Relaxed point defects in Zn2Sn2As3N (C2)

Each is one defect in a periodic cell, named by the atoms that it adds and removes. Nearby atoms may have rearranged, and its site needn't be the most stable one. Unless it was free, the lattice is the bulk crystal's, which may come from another functional.

One Zn vacancy (As18N6Sn12Zn11), relaxed in r2SCAN:
47
Lattice="-3.7021 8.4308 -4.9865 0 16.8615 0 1.2495 8.4308 -14.9782" pbc="T T T"
Sn -2.042 19.229 -17.987
Sn -1.984 24.838 -17.964
Sn -1.97 30.59 -18.002
As -1.336 26.504 -16.099
As -1.259 15.174 -15.956
As -1.405 20.823 -16.033
As 1.199 23.807 -14.991
As 1.214 18.098 -14.934
As -2.795 16.911 -14.754
Zn -0.293 19.839 -14.122
Zn -0.445 13.914 -14.005
Zn -0.583 25.376 -14.043
As -2.368 23.717 -13.9
As -2.44 29.303 -13.9
N -0.079 9.768 -12.631
N 0.02 15.197 -12.496
N 0.039 20.93 -12.497
Sn -1.779 16.383 -12.216
Sn -1.698 10.88 -11.968
Sn -1.63 22.163 -11.957
Zn 0.478 14.052 -10.886
Zn 0.526 19.673 -10.946
As -1.319 18.143 -10.186
As -1.21 12.488 -9.933
As -1.151 23.873 -9.824
Zn -3.046 19.714 -9.086
Zn -2.969 14.038 -9.028
Zn -3.068 25.363 -9.013
Sn -0.591 10.591 -8.12
Sn -0.808 16.508 -8.12
Sn -0.796 22.051 -7.897
N -2.487 9.669 -7.481
N -2.475 15.293 -7.498
N -2.511 20.846 -7.464
As -0.02 12.432 -6.168
As -0.118 18.049 -6.133
As -0.087 6.825 -6.03
Zn -1.947 8.441 -5.958
Zn -1.86 14.063 -6
Zn -1.943 19.661 -5.902
As -3.593 12.529 -4.993
As -1.167 9.632 -3.919
As -1.114 15.196 -3.912
As -1.138 20.889 -3.894
Sn -0.453 2.432 -1.958
Sn -0.491 8.043 -1.994
Sn -0.509 13.615 -1.932
